Relaxed point defects in AgHg2InS4 (Cm)

Each is one defect in a periodic cell, named by the atoms that it adds and removes. Nearby atoms may have rearranged, and its site needn't be the most stable one. Unless it was free, the lattice is the bulk crystal's, which may come from another functional.

One S vacancy (Ag6Hg12In6S23, charge +2), relaxed in r2SCAN+rVV10:
47
Lattice="4.3053 -6.1833 6.4203 4.3053 6.1833 6.4203 -10.8167 -6.1833 6.3277" pbc="T T T"
In -1.531 -2.081 2.961
S -1.494 -4.152 4.408
S -1.616 -0.007 4.419
S -5.385 -4.033 5.139
S 2.127 -2.007 5.286
S 2.122 2.015 5.285
Hg 0.794 -4.089 5.567
Hg 0.653 0.005 5.683
Ag -3.163 -4.293 6.28
Ag 4.328 -2.152 6.459
Ag 4.327 2.13 6.454
Ag -2.869 -0.01 6.59
S -3.126 -2.176 7.647
S 4.489 -0.01 7.718
S 4.633 -4.187 7.819
S 4.636 4.161 7.822
S -2.923 -6.199 7.855
S -6.949 -6.178 8.235
S 0.546 -3.974 8.266
S 0.392 0.003 8.307
Hg -0.509 -6.18 8.515
Hg -1.088 -2.026 9.075
Hg -1.073 2.046 9.08
Hg -8.428 -8.129 9.165
Hg -8.435 -4.22 9.165
In -4.87 -2.049 9.346
In 2.651 -0.007 9.328
In -4.767 -6.194 9.425
In 2.773 -4.12 9.38
S 2.807 -2.044 10.825
S -4.647 -0.008 10.814
S -4.784 -8.279 10.855
S -4.788 -4.102 10.852
S -1.088 -2.143 11.556
S 6.482 0.004 11.746
Hg 5.096 -2.083 11.974
Hg -2.314 0.007 12.045
Hg -2.826 -8.692 12.394
Hg -2.829 -3.677 12.379
Ag 1.135 -1.925 12.694
Ag -6.349 -0.016 12.675
S 1.189 -4.029 14.074
S 4.857 -2.203 14.678
S -2.847 -8.167 14.793
S -2.839 -4.188 14.785
Hg -4.473 -6.162 15.63
In -0.559 -4.151 15.768

One S vacancy (Ag6Hg12In6S23, charge -2), relaxed in r2SCAN+rVV10:
47
Lattice="4.3053 -6.1833 6.4203 4.3053 6.1833 6.4203 -10.8167 -6.1833 6.3277" pbc="T T T"
In -1.634 -2.107 2.943
S -1.582 -0.009 4.45
S -1.576 -4.13 4.476
S -5.601 -3.893 5.163
S 2.144 -2.034 5.226
S 2.156 2.026 5.209
Hg 0.695 0.003 5.624
Hg 0.744 -4.093 5.698
Ag -3.402 -4.217 6.427
S -3.096 -1.958 7.637
S 4.54 -4.111 7.8
S 4.555 -0.006 7.841
S 4.547 4.106 7.805
S -2.822 -6.182 7.87
S -7.027 -6.181 8.218
S 0.452 -4.1 8.263
S 0.454 -0.006 8.32
Hg -8.436 -8.246 9.079
Hg -8.431 -4.105 9.06
Hg -0.972 -2.076 9.091
Hg -0.972 2.07 9.092
In -4.772 -6.185 9.294
In 2.667 -4.101 9.362
In -4.812 -2.085 9.391
In 2.695 -0.013 9.415
Hg -0.545 -6.2 9.859
S -4.635 -8.219 10.813
S -4.653 -4.146 10.813
S 2.726 -2.074 10.895
S -4.706 -0.001 10.851
S -1.3 -2.295 11.583
S 6.394 -0.007 11.644
Hg -2.313 -0.001 12.031
Hg -2.224 -7.562 12.068
Hg -2.257 -4.79 12.091
Hg 5.05 -2.107 12.104
Ag 0.504 -6.18 12.481
Ag -6.393 -8.218 12.656
Ag -6.395 -4.154 12.669
Ag -6.481 -0.005 12.709
Ag 0.897 -1.959 12.846
S 1.212 -4.224 14.056
S -2.718 -8.257 14.678
S -2.727 -4.099 14.707
S 4.771 -2.108 14.669
Hg -4.078 -6.186 15.505
In -0.502 -4.101 15.813

One S vacancy (Ag6Hg12In6S23, charge +1, atomic moments summing to 0.8 μB), relaxed in r2SCAN+rVV10:
47
Lattice="4.3053 -6.1833 6.4203 4.3053 6.1833 6.4203 -10.8167 -6.1833 6.3277" pbc="T T T"
Ag 0.043 -0.006 0.095
In -1.646 -2.065 3.049
S -1.529 -4.133 4.507
S -1.705 -0.005 4.544
S -5.587 -3.949 5.165
S 2.156 -2.021 5.246
S 2.158 2.011 5.254
Hg 0.652 -0.005 5.608
Hg 0.8 -4.093 5.676
Ag -3.368 -4.124 6.342
S -3.146 -6.2 7.748
S -3.11 -1.985 7.663
S 4.532 -4.111 7.861
S 4.636 -0.004 7.883
S 4.527 4.101 7.861
S -7.108 -6.18 8.293
S 0.448 -4.043 8.339
S 0.517 0.004 8.286
Hg -0.855 -6.172 8.669
Hg -8.37 -8.367 9.087
Hg -8.375 -3.988 9.099
Hg -1.051 -1.888 9.122
Hg -1.056 1.901 9.133
In -4.824 -2.107 9.435
In 2.734 -0.007 9.439
In -4.922 -6.188 9.473
In 2.666 -4.13 9.471
S -4.609 -8.221 10.911
S -4.603 -4.152 10.906
S 2.779 -2.06 10.928
S -4.746 -0.001 10.878
S -1.298 -2.245 11.573
S 6.445 -0.005 11.678
Hg -1.951 -7.617 11.838
Hg -1.947 -4.772 11.82
Hg 5.107 -2.099 12.106
Hg -2.422 -0.001 12.141
Ag 0.398 -6.187 12.67
Ag 0.918 -2.082 12.742
Ag -6.415 -8.218 12.79
Ag -6.398 -4.157 12.787
S 1.198 -4.206 14.086
S -2.672 -8.239 14.599
S -2.672 -4.122 14.589
S 4.745 -2.135 14.762
Hg -3.902 -6.173 15.543
In -0.521 -4.08 15.853

One S vacancy (Ag6Hg12In6S23, charge -1, atomic moments summing to 0.7 μB), relaxed in r2SCAN+rVV10:
47
Lattice="4.3053 -6.1833 6.4203 4.3053 6.1833 6.4203 -10.8167 -6.1833 6.3277" pbc="T T T"
In -1.648 -2.099 2.977
S -1.556 -4.137 4.488
S -1.654 -0.007 4.483
S -5.535 -3.951 5.154
S 2.122 -2.046 5.226
S 2.127 2.037 5.222
Hg 0.679 -0.002 5.609
Hg 0.751 -4.118 5.731
Ag -3.341 -4.184 6.437
S -3.092 -1.933 7.623
S 4.509 -4.103 7.812
S 4.575 -0.005 7.825
S 4.512 4.098 7.815
S -2.874 -6.181 7.889
S -7.058 -6.183 8.257
S 0.415 -4.141 8.335
S 0.495 -0.001 8.291
Hg -8.461 -8.296 9.065
Hg -8.462 -4.064 9.061
Hg -0.977 -2.022 9.069
Hg -0.976 2.023 9.074
In -4.823 -6.189 9.35
In 2.656 -4.102 9.398
In -4.799 -2.094 9.387
In 2.728 -0.009 9.414
Hg -0.818 -6.191 9.695
S -4.591 -8.228 10.847
S -4.598 -4.148 10.849
S 2.747 -2.06 10.907
S -4.709 -0.005 10.852
S -1.233 -2.237 11.57
S 6.421 -0.006 11.649
Hg -2.097 -7.656 12.021
Hg -2.104 -4.708 12.026
Hg 5.056 -2.077 12.144
Hg -2.355 -0.002 12.069
Ag 0.43 -6.178 12.41
Ag -6.403 -8.217 12.649
Ag -6.404 -4.153 12.656
Ag -6.46 -0.003 12.733
Ag 0.961 -1.992 12.858
S 1.218 -4.25 14.043
S -2.695 -8.243 14.629
S -2.698 -4.122 14.635
S 4.726 -2.052 14.749
Hg -4.076 -6.181 15.505
In -0.491 -4.104 15.806

One Ag vacancy (Ag5Hg12In6S24, charge -1), relaxed in r2SCAN+rVV10:
47
Lattice="4.3053 -6.1833 6.4203 4.3053 6.1833 6.4203 -10.8167 -6.1833 6.3277" pbc="T T T"
In -1.533 -2.06 2.903
S -1.483 -4.116 4.426
S -1.549 -0.006 4.436
S -5.463 -4.161 5.218
S 2.141 -2.066 5.225
S 2.132 2.061 5.23
Hg 0.849 -4.215 5.614
Hg 0.746 -0.005 5.626
Ag -3.21 -4.133 6.346
Ag -3.224 -0.005 6.386
Ag 4.344 -2.153 6.503
Ag 4.335 2.166 6.499
S 4.541 -4.333 7.679
S 4.536 4.342 7.681
S -2.967 -6.184 7.778
S -3.002 -2.078 7.781
S 4.598 0.005 7.794
S -7.066 -6.189 8.254
S 0.505 -4.106 8.281
S 0.495 0.003 8.286
Hg -8.588 -8.247 9.05
Hg -8.582 -4.142 9.056
Hg -0.837 -6.177 9.16
Hg -0.881 -2.066 9.171
Hg -0.886 2.076 9.174
In -4.848 -6.186 9.334
In 2.771 -4.143 9.32
In -4.861 -2.029 9.37
In 2.728 -0.004 9.366
S -4.796 -8.249 10.825
S -4.798 -4.123 10.826
S 2.797 -2.078 10.845
S -4.927 -0.003 10.88
S -1.146 -6.182 11.626
S -1.165 -2.025 11.634
S 6.636 -0.022 11.784
Hg 5.109 -1.986 12.031
Hg -2.67 0.002 12.031
Hg -2.524 -8.257 12.059
Hg -2.528 -4.109 12.071
Ag 1.074 -2.057 12.781
S 1.301 -4.116 14.203
S -2.781 -8.258 14.678
S -2.786 -4.125 14.685
S 4.81 -2.077 14.704
Hg -4.172 -6.202 15.634
In -0.559 -4.163 15.792

One Hg vacancy (Ag6Hg11In6S24, charge -2), relaxed in r2SCAN+rVV10:
47
Lattice="4.3053 -6.1833 6.4203 4.3053 6.1833 6.4203 -10.8167 -6.1833 6.3277" pbc="T T T"
In -1.577 -2.002 3.006
S -1.466 -4.131 4.425
S -1.323 0 4.443
S -5.436 -4.119 5.159
S 1.837 -1.778 5.325
S 1.868 1.766 5.325
Hg 0.963 -4.03 5.641
Ag -3.069 -0.001 6.239
Ag -3.176 -4.096 6.338
Ag 4.088 -2.038 6.31
Ag 4.115 2.047 6.312
Ag -10.758 -6.184 6.401
S -3.017 -6.185 7.769
S 4.557 -4.047 7.778
S -2.969 -2.037 7.778
S 4.591 0 7.775
S 4.563 4.049 7.784
S 0.59 0.002 8.087
S -7.106 -6.183 8.271
S 0.485 -4.126 8.309
Hg -0.745 -1.9 9.095
Hg -0.743 1.903 9.1
Hg -0.87 -6.181 9.161
Hg -8.565 -8.21 9.272
In -4.875 -6.189 9.341
Hg -8.574 -4.146 9.27
In -4.827 -2.069 9.335
In 2.722 -4.189 9.421
In 2.709 0.005 9.357
S -4.811 -8.246 10.842
S -4.801 -4.13 10.837
S 2.818 -2.053 10.842
S -4.779 -0.004 10.828
S -1.134 -2.07 11.574
S -1.124 -6.188 11.652
S 6.438 -0.029 11.674
Hg -2.523 -8.251 12.065
Hg -2.517 -4.126 12.071
Hg 5.2 -2.2 12.067
Hg -2.487 -0.002 12.101
Ag 1.112 -2.093 12.771
S 1.336 -4.152 14.204
S -2.77 -8.298 14.699
S -2.774 -4.074 14.704
S 4.793 -2.057 14.734
Hg -4.158 -6.189 15.511
In -0.525 -4.125 15.759

One Hg vacancy (Ag6Hg11In6S24, charge -1, atomic moments summing to 0.8 μB), relaxed in r2SCAN+rVV10:
47
Lattice="4.3053 -6.1833 6.4203 4.3053 6.1833 6.4203 -10.8167 -6.1833 6.3277" pbc="T T T"
Ag 0 0.002 0.096
In -1.607 -1.995 3.004
S -1.485 -4.12 4.425
S -1.298 -0.005 4.437
S -5.428 -4.117 5.15
S 1.912 -1.839 5.286
S 1.911 1.82 5.282
Hg 0.868 -4.033 5.681
Ag -3.036 -0.004 6.255
Ag -3.177 -4.093 6.361
Ag 4.078 -1.965 6.433
Ag 4.075 1.982 6.428
S -3.037 -6.185 7.765
S 4.546 -4.046 7.764
S -2.971 -2.034 7.78
S 4.637 0.005 7.842
S 4.548 4.05 7.766
S 0.612 -0.001 8.054
S -7.129 -6.184 8.252
S 0.469 -4.125 8.304
Hg -0.751 -1.877 9.093
Hg -0.756 1.874 9.093
Hg -8.501 -8.258 9.225
Hg -0.908 -6.181 9.161
Hg -8.502 -4.1 9.225
In -4.898 -6.19 9.343
In -4.826 -2.075 9.349
In 2.699 -4.2 9.424
In 2.687 -0.002 9.384
S 2.816 -2.069 10.843
S -4.795 -0.008 10.842
S -4.84 -8.242 10.851
S -4.838 -4.136 10.853
S -1.123 -2.074 11.569
S -1.098 -6.19 11.65
S 6.418 -0.014 11.67
Hg -2.517 -8.244 11.989
Hg -2.513 -4.134 11.993
Hg 5.157 -2.175 12.107
Hg -2.473 -0.004 12.074
Ag 1.124 -2.093 12.785
S 1.331 -4.155 14.199
S -2.752 -8.287 14.656
S -2.754 -4.081 14.659
S 4.773 -2.062 14.727
Hg -4.026 -6.183 15.533
In -0.522 -4.127 15.772

One In vacancy (Ag6Hg12In5S24, charge -3), relaxed in r2SCAN+rVV10:
47
Lattice="4.3053 -6.1833 6.4203 4.3053 6.1833 6.4203 -10.8167 -6.1833 6.3277" pbc="T T T"
In -1.617 -2.071 2.922
S -1.437 -4.112 4.396
S -1.411 -0.001 4.397
S 2.103 -2.096 5.144
S 2.105 2.104 5.143
S -5.324 -4.1 5.209
Hg 0.877 0.006 5.744
Hg 0.783 -4.111 5.882
Ag -3.031 -4.037 6.403
S -3.22 -6.197 7.519
S -2.995 -1.949 7.748
S 4.537 -0.005 7.71
S 4.53 -4.12 7.76
S 4.527 4.119 7.756
S 0.511 0 8.324
S -6.841 -6.184 8.383
S 0.416 -4.229 8.394
Hg -8.406 -8.037 8.957
Hg -8.401 -4.331 8.956
Hg -0.923 -2.117 9.159
Hg -0.919 2.119 9.158
In 2.687 -4.119 9.343
Hg -1.943 -6.181 9.444
In -4.799 -2.102 9.427
In 2.759 -0.006 9.381
S -4.724 -8.224 10.742
S -4.72 -4.147 10.744
S 2.868 -2.078 10.82
S -4.634 -0.002 10.842
S -1.013 -2.072 11.629
S 6.392 0.007 11.591
S -1.272 -6.176 11.733
Hg -2.661 -8.408 12.104
Hg -2.662 -3.939 12.109
Hg 5.093 -2.06 12.298
Hg -2.356 0.007 12.312
Ag 1.069 -6.196 12.536
Ag -6.42 -8.277 12.573
Ag -6.419 -4.1 12.578
Ag 1.278 -2.181 12.83
S 1.312 -4.262 14.175
S -2.739 -8.258 14.734
S -2.738 -4.105 14.735
S 4.724 -1.955 14.812
Hg -4.165 -6.181 15.427
In -0.493 -4.087 15.851
Ag -2.149 -6.182 19.039

One interstitial S atom (Ag6Hg12In6S25, charge -2), loosely relaxed in r2SCAN+rVV10:
49
Lattice="4.3053 -6.1833 6.4203 4.3053 6.1833 6.4203 -10.8167 -6.1833 6.3277" pbc="T T T"
In -1.549 -2.004 2.953
S -1.068 -4.097 4.254
S -1.574 -0.022 4.563
S -4.966 -4.09 5.204
S 2.08 2.095 5.155
S 2.13 -2.041 5.297
Hg 0.771 0.034 5.703
Ag -2.64 -4.238 6.114
Hg 1.016 -4.139 6.105
Ag 4.258 2.109 6.433
Ag -3.307 -0.002 6.481
S -2.937 -2.218 7.591
S -2.975 -6.092 7.757
S 4.62 0.005 7.788
S 4.605 4.22 7.778
S 4.198 -4.052 7.921
S 0.512 -0.026 8.323
S -7.159 -6.228 8.402
S 0.311 -4.118 8.555
Hg -8.645 -4.205 8.919
In -4.955 -2.334 8.979
Hg -8.458 -8.389 9.143
Hg -1.106 -1.914 9.23
Hg -0.991 2.041 9.225
Hg -1.016 -6.342 9.296
In -4.893 -6.057 9.283
In 2.762 -0.002 9.367
In 2.536 -4.069 9.639
S -4.89 -0.472 10.418
S -4.766 -7.994 10.677
S -4.819 -4.092 10.807
S 2.718 -1.951 11.015
S -1.227 -6.214 11.748
S -1.18 -2.012 11.705
S 6.524 0.002 11.713
Hg -2.482 -8.465 11.998
Hg -2.578 -4.115 12.079
Hg 5.077 -2.016 12.118
Hg -2.497 0.027 12.055
S -4.163 -10.544 12.228
Ag -6.201 0.074 12.596
Ag -6.347 -8.223 12.653
Ag 1.012 -2.062 12.958
S 1.242 -4.139 14.305
S -2.962 -8.303 14.607
S 4.817 -2.039 14.737
S -2.638 -4.119 14.761
Hg -4.073 -6.122 15.552
In -0.468 -4.237 16.145

One interstitial S atom (Ag6Hg12In6S25, charge -1, atomic moments summing to 0.8 μB), relaxed in r2SCAN+rVV10:
49
Lattice="4.3053 -6.1833 6.4203 4.3053 6.1833 6.4203 -10.8167 -6.1833 6.3277" pbc="T T T"
In -1.536 -2.022 2.944
S -1.139 -4.107 4.3
S -1.58 -0.052 4.567
S -5.099 -4.029 5.211
S 2.088 2.073 5.234
S 2.152 -2.035 5.293
Hg 0.743 0.009 5.722
Hg 1.014 -4.151 6.006
Ag -2.782 -4.168 6.117
Ag -10.42 -5.973 6.162
Ag -3.32 -0.025 6.485
Ag 4.284 2.118 6.481
S -2.958 -6.085 7.724
S -2.99 -2.197 7.666
S 4.632 0 7.809
S 4.604 4.262 7.754
S 4.284 -4.096 7.944
S 0.507 -0.023 8.343
S -7.121 -6.214 8.376
S 0.347 -4.104 8.483
Hg -8.474 -8.348 9.14
Hg -8.582 -4.2 9.052
In -4.995 -2.393 9.052
Hg -1.077 -1.937 9.222
Hg -0.957 2.051 9.197
Hg -0.975 -6.291 9.251
In -4.849 -6.07 9.263
In 2.765 -0.015 9.376
In 2.544 -4.129 9.612
S -4.947 -0.457 10.448
S -4.777 -8.014 10.684
S -4.819 -4.142 10.838
S 2.746 -2.002 10.978
S -1.212 -6.196 11.706
S -1.167 -2.015 11.698
S 6.562 -0.033 11.733
Hg -2.536 -8.378 11.945
Hg -2.56 -4.108 12.104
Hg 5.066 -2.023 12.134
Hg -2.476 0.015 12.071
S -4.209 -10.566 12.187
Ag -6.357 -8.233 12.706
Ag 1.038 -2.057 12.929
S 1.256 -4.141 14.279
S -2.955 -8.328 14.556
S 4.821 -2.045 14.745
S -2.676 -4.117 14.758
Hg -4.074 -6.15 15.573
In -0.482 -4.232 16.059

One interstitial Ag atom (Ag7Hg12In6S24, charge +1), relaxed in r2SCAN+rVV10:
49
Lattice="4.3053 -6.1833 6.4203 4.3053 6.1833 6.4203 -10.8167 -6.1833 6.3277" pbc="T T T"
In -1.589 -2.07 2.936
S -1.521 -4.125 4.413
S -1.526 -0.012 4.413
S 2.156 -2.065 5.232
S 1.969 2.038 5.244
S -5.437 -4.109 5.258
Hg 0.667 -4.009 5.758
Hg 0.653 -0.136 5.76
Ag -3.179 -4.149 6.343
Ag -3.186 0.004 6.346
S 4.54 -4.156 7.745
S -2.869 -2.072 7.688
S 4.539 0.009 7.746
S -2.981 -6.189 7.757
S 4.575 4.116 7.785
S -7.063 -6.201 8.218
S 0.468 -4.15 8.316
S 0.468 0.032 8.318
Hg -8.442 -8.24 9.096
Hg -8.536 -4.285 9.073
Hg -0.938 -6.191 9.211
In -4.737 -2.06 9.206
Hg -0.849 -2.053 9.203
Hg -0.939 2.085 9.213
In -4.842 -6.176 9.319
In 2.716 -4.148 9.354
In 2.716 0.009 9.355
S -4.808 -8.245 10.787
S -4.779 -4.098 10.774
S 2.692 -2.068 10.804
S -4.776 -0.023 10.773
Ag -7.304 -2.08 10.898
S 6.281 0.009 11.645
S -1.135 -6.193 11.677
S -1.141 -2.06 11.651
Hg -2.544 -8.244 11.958
Hg -2.523 -4.126 12.003
Hg -2.52 0.007 12.002
Hg 4.82 -2.063 12.178
Ag -6.438 -8.255 12.74
Ag -6.54 -4.12 12.677
Ag 1.082 -2.072 12.813
S 1.326 -4.136 14.177
S -2.757 -4.095 14.637
S -2.75 -8.242 14.697
S 4.771 -2.057 14.744
Hg -4.218 -6.026 15.473
In -0.537 -4.131 15.739
Ag -2.237 -6.21 19.087

One interstitial Hg atom (Ag6Hg13In6S24, charge +2), loosely relaxed in r2SCAN+rVV10:
49
Lattice="4.3053 -6.1833 6.4203 4.3053 6.1833 6.4203 -10.8167 -6.1833 6.3277" pbc="T T T"
In -1.577 -2.111 3.208
S -1.65 -4.24 4.524
S -1.567 0.044 4.516
S -5.418 -4.09 5.212
S 2.123 -1.934 5.245
S 2.26 2.156 5.249
Hg 0.594 -3.843 5.549
Hg 0.743 0.102 5.625
Ag -10.665 -6.241 6.406
Ag 4.285 -2.238 6.448
Ag -3.273 -0.094 6.387
Ag -3.282 -4.237 6.498
S 4.48 -0.086 7.749
S -3.032 -6.31 7.787
S -3.034 -2.13 7.755
S 4.555 -4.171 7.948
S 4.515 4.124 7.967
S -7.052 -6.339 8.172
S 0.317 -4.274 8.157
S 0.4 -0.049 8.219
Hg -8.298 -4.34 9.043
Hg -8.378 -8.394 9.122
Hg -0.935 -2.175 9.116
In 2.501 -4.262 9.233
Hg -1.159 1.717 9.223
Hg -1.078 -6.275 9.307
In 2.618 0.049 9.279
In -4.883 -6.27 9.367
In -4.859 -2.12 9.359
S 2.437 -2.089 10.712
S -4.883 -8.334 10.833
S -4.867 -4.193 10.818
S -4.778 -0.067 10.831
Hg 4.62 -2.809 11.267
S 6.708 0.509 11.431
S -1.184 -2.107 11.569
S -1.208 -6.201 11.736
Hg -2.615 -8.267 11.957
Hg -2.607 -4.115 12.039
Hg -2.471 0.011 11.967
Ag 0.955 -2.145 12.822
Ag -6.319 -4.09 12.897
Hg 5.794 -0.854 13.125
S 1.214 -4.193 14.166
S -2.76 -8.381 14.625
S -2.844 -4.253 14.654
S 4.82 -2.118 14.877
Hg -4.218 -6.467 15.371
In -0.634 -4.206 15.764

One interstitial Hg atom (Ag6Hg13In6S24, charge +1, atomic moments summing to 0.6 μB), loosely relaxed in r2SCAN+rVV10:
49
Lattice="4.3053 -6.1833 6.4203 4.3053 6.1833 6.4203 -10.8167 -6.1833 6.3277" pbc="T T T"
In -1.587 -2.1 3.255
S -1.64 -4.244 4.53
S -1.586 0.064 4.524
S -5.423 -4.099 5.176
S 2.186 -1.919 5.229
S 2.338 2.071 5.241
Hg 0.585 -3.763 5.552
Hg 0.714 0.062 5.628
Ag -3.268 -0.09 6.394
Ag -3.276 -4.224 6.466
Ag 4.31 -2.241 6.478
S 4.479 -0.077 7.73
S -3.048 -6.289 7.793
S -3.059 -2.132 7.765
S 4.535 -4.21 7.913
S 4.498 4.143 7.973
S 0.333 -4.273 8.144
S -7.045 -6.329 8.166
S 0.407 -0.054 8.198
Hg -8.361 -4.349 9.03
Hg -8.403 -8.378 9.098
Hg -0.914 -2.169 9.086
Hg -1.138 1.731 9.167
Hg -1.058 -6.269 9.282
In 2.504 -4.221 9.284
In 2.629 0.028 9.319
In -4.888 -6.26 9.378
In -4.874 -2.126 9.367
S 2.474 -2.082 10.749
S -4.869 -8.325 10.834
S -4.841 -4.19 10.825
S -4.775 -0.067 10.823
Hg 4.625 -2.929 11.378
S 6.691 0.535 11.416
S -1.175 -2.113 11.55
S -1.206 -6.209 11.718
Hg -2.597 -8.281 11.976
Hg -2.46 -0.002 11.958
Hg -2.579 -4.118 12.058
Ag 0.978 -2.121 12.811
Ag -6.403 -0.088 12.783
Ag -6.306 -4.064 12.916
Hg 5.747 -0.836 13.095
S 1.176 -4.176 14.165
S -2.775 -8.383 14.64
S -2.854 -4.257 14.664
S 4.821 -2.119 14.865
Hg -4.257 -6.476 15.379
In -0.649 -4.197 15.776

One interstitial In atom (Ag6Hg12In7S24, charge +3), loosely relaxed in r2SCAN+rVV10:
49
Lattice="4.3053 -6.1833 6.4203 4.3053 6.1833 6.4203 -10.8167 -6.1833 6.3277" pbc="T T T"
In -1.553 -2.076 2.92
S -1.425 -4.13 4.388
S -1.431 -0.02 4.391
S 2.124 -2.069 5.107
S 1.954 2.134 5.209
S -5.37 -4.072 5.353
Hg 0.651 -3.936 5.868
Hg 0.64 -0.216 5.875
Ag -3.052 -4.132 6.328
Ag -3.075 0 6.321
S 4.547 -4.078 7.723
S -2.752 -2.063 7.68
S 4.566 -0.078 7.73
S 4.559 4.099 7.67
S -2.937 -6.154 7.767
S -7.026 -6.204 8.18
S 0.493 -4.173 8.345
S 0.503 0.068 8.347
Hg -8.392 -8.232 8.973
Hg -8.581 -4.446 9.039
In -4.592 -2.057 9.196
In -4.817 -6.163 9.301
Hg -0.967 -6.157 9.296
Hg -0.775 -2.043 9.269
Hg -0.956 2.07 9.296
In 2.75 -4.156 9.358
In 2.761 -0.002 9.357
S -4.794 -8.244 10.753
S -4.731 -4.094 10.783
S 2.643 -2.075 10.8
S -4.718 -0.021 10.78
In -7.323 -2.076 11.202
S 6.276 -0.083 11.625
Hg -2.494 -8.236 11.708
S -1.096 -2.053 11.7
S -1.081 -6.207 11.772
Hg -2.475 -4.126 11.962
Hg -2.456 0.035 11.954
Hg 4.568 -2.052 12.355
Ag -6.506 -8.257 12.6
Ag -6.51 -4.274 12.648
Ag -6.476 -12.269 12.658
Ag 1.105 -2.071 12.907
S 1.38 -4.167 14.188
S -2.718 -4.086 14.604
S 4.77 -2.049 14.825
S -2.739 -8.242 15.151
Hg -4.252 -5.86 15.457
In -0.505 -4.14 15.715

One interstitial In atom (Ag6Hg12In7S24, charge +1), relaxed in r2SCAN+rVV10:
49
Lattice="4.3053 -6.1833 6.4203 4.3053 6.1833 6.4203 -10.8167 -6.1833 6.3277" pbc="T T T"
In -1.598 -2.065 2.925
S -1.585 -4.115 4.396
S -1.582 -0.014 4.397
S -5.426 -4.087 5.198
S 2.094 -2.066 5.233
S 2.039 1.997 5.301
Hg 0.607 -4.032 5.682
Hg 0.609 -0.102 5.689
Ag -3.23 -4.114 6.374
Ag -3.23 -0.033 6.374
S -2.935 -6.187 7.703
S -2.88 -2.072 7.747
S 4.614 4.116 7.82
S 4.624 -3.996 7.892
S 4.624 -0.135 7.893
S -7.034 -6.191 8.197
S 0.487 -4.107 8.289
S 0.484 -0.004 8.291
Hg -8.332 -8.24 9.12
Hg -8.368 -4.212 9.132
Hg -0.898 -6.15 9.167
In -4.771 -2.066 9.233
Hg -0.836 -2.054 9.25
Hg -0.9 2.053 9.164
In -4.786 -6.216 9.263
In 2.706 -4.129 9.372
In 2.705 -0.002 9.369
S -4.818 -8.249 10.748
S -4.757 -4.187 10.758
S 2.709 -2.063 10.84
S -4.76 0.056 10.758
In -7.051 -2.067 11.324
S -1.122 -6.214 11.621
S -1.167 -2.059 11.689
S 6.344 0.056 11.718
Hg -2.585 -8.242 11.978
Hg -2.506 -4.161 11.97
Hg -2.506 0.047 11.963
Hg 4.857 -2.065 12.144
Ag -6.495 -8.248 12.658
Ag 1.067 -2.07 12.798
Ag -6.42 -12.168 12.866
Ag -6.405 -4.331 12.861
S 1.369 -4.138 14.12
S -2.748 -8.244 14.589
S -2.731 -4.113 14.621
S 4.781 -2.054 14.707
Hg -4.061 -6.096 15.551
In -0.481 -4.101 15.683

One interstitial In atom (Ag6Hg12In7S24, charge +2, atomic moments summing to 0.7 μB), loosely relaxed in r2SCAN+rVV10:
49
Lattice="4.3053 -6.1833 6.4203 4.3053 6.1833 6.4203 -10.8167 -6.1833 6.3277" pbc="T T T"
In -1.533 -2.067 2.922
S -1.472 -4.124 4.388
S -1.476 -0.011 4.389
S 2.098 -2.062 5.205
S 1.985 2.102 5.202
S -5.424 -4.09 5.332
Hg 0.64 -4.011 5.831
Hg 0.631 -0.122 5.837
Ag -3.138 -4.167 6.32
Ag -3.153 0.017 6.32
S -2.769 -2.072 7.644
S -2.909 -6.185 7.738
S 4.607 4.098 7.728
S 4.569 -4.037 7.77
S 4.581 -0.116 7.783
S -6.989 -6.251 8.178
S 0.483 -4.18 8.344
S 0.487 0.074 8.347
Hg -8.522 -4.473 9.027
Hg -8.412 -8.232 9.091
In -4.646 -2.053 9.127
Hg -0.782 -2.046 9.228
In -4.769 -6.185 9.299
Hg -0.963 -6.192 9.294
Hg -0.955 2.106 9.296
In 2.734 -4.145 9.359
In 2.739 0.007 9.361
S -4.752 -4.1 10.736
S -4.749 -0.015 10.737
S -4.747 -8.242 10.764
S 2.664 -2.068 10.805
In -7.235 -2.07 11.158
S 6.297 -0.047 11.626
S -1.108 -2.058 11.657
S -1.128 -6.205 11.75
Hg -2.501 -4.119 11.941
Hg -2.493 0.009 11.935
Hg -2.556 -8.242 12.069
Hg 4.646 -2.06 12.324
Ag -6.476 -8.254 12.589
Ag -6.48 -12.24 12.759
Ag -6.496 -4.304 12.754
Ag 1.087 -2.085 12.855
S 1.402 -4.153 14.164
S -2.684 -4.041 14.6
S 4.792 -2.049 14.804
S -2.747 -8.239 14.879
Hg -4.202 -5.82 15.455
In -0.462 -4.114 15.717

S in place of one Ag atom (Ag5Hg12In6S25, charge +1), loosely relaxed in r2SCAN+rVV10:
48
Lattice="4.3053 -6.1833 6.4203 4.3053 6.1833 6.4203 -10.8167 -6.1833 6.3277" pbc="T T T"
In -1.624 -2.065 3.047
S -1.482 -4.155 4.462
S -1.508 0 4.487
S -5.458 -4.162 5.203
S 2.133 -2.076 5.25
S 2.113 2.078 5.212
Hg 0.742 -4.115 5.74
Hg 0.777 -0.003 5.699
Ag -3.222 -4.177 6.32
Ag -3.219 -0.005 6.4
S 3.818 -6.176 7.059
S -2.952 -2.108 7.693
S -2.968 -6.189 7.762
S 4.539 -4.162 7.844
S 4.64 0.027 7.826
S 4.575 4.143 7.876
S -7.036 -6.191 8.115
S 0.49 -4.116 8.325
S 0.517 0.007 8.295
Hg -8.224 -4.174 9.122
Hg -8.223 -8.201 9.156
Hg -0.911 -6.177 9.184
In -4.822 -2.043 9.246
Hg -0.915 -2.033 9.158
Hg -0.909 2.055 9.16
In -4.836 -6.19 9.309
In 2.747 0.005 9.361
In 2.669 -4.118 9.476
S -4.92 -0.008 10.72
S -4.808 -8.272 10.758
S -4.807 -4.104 10.755
S 2.827 -2.02 10.878
S -1.136 -6.18 11.649
S -1.149 -2.018 11.621
S 6.501 0.009 11.672
Hg -2.662 0.001 11.791
Hg -2.515 -8.258 11.923
Hg -2.516 -4.1 11.934
Hg 5.052 -2.059 12.159
Ag -6.421 -8.215 12.749
Ag -6.451 -4.103 12.719
Ag 1.084 -2.021 12.742
S 1.356 -4.086 14.118
S -2.767 -8.265 14.583
S -2.763 -4.1 14.59
S 4.803 -2.056 14.742
Hg -4.01 -6.184 15.503
In -0.514 -4.156 15.669
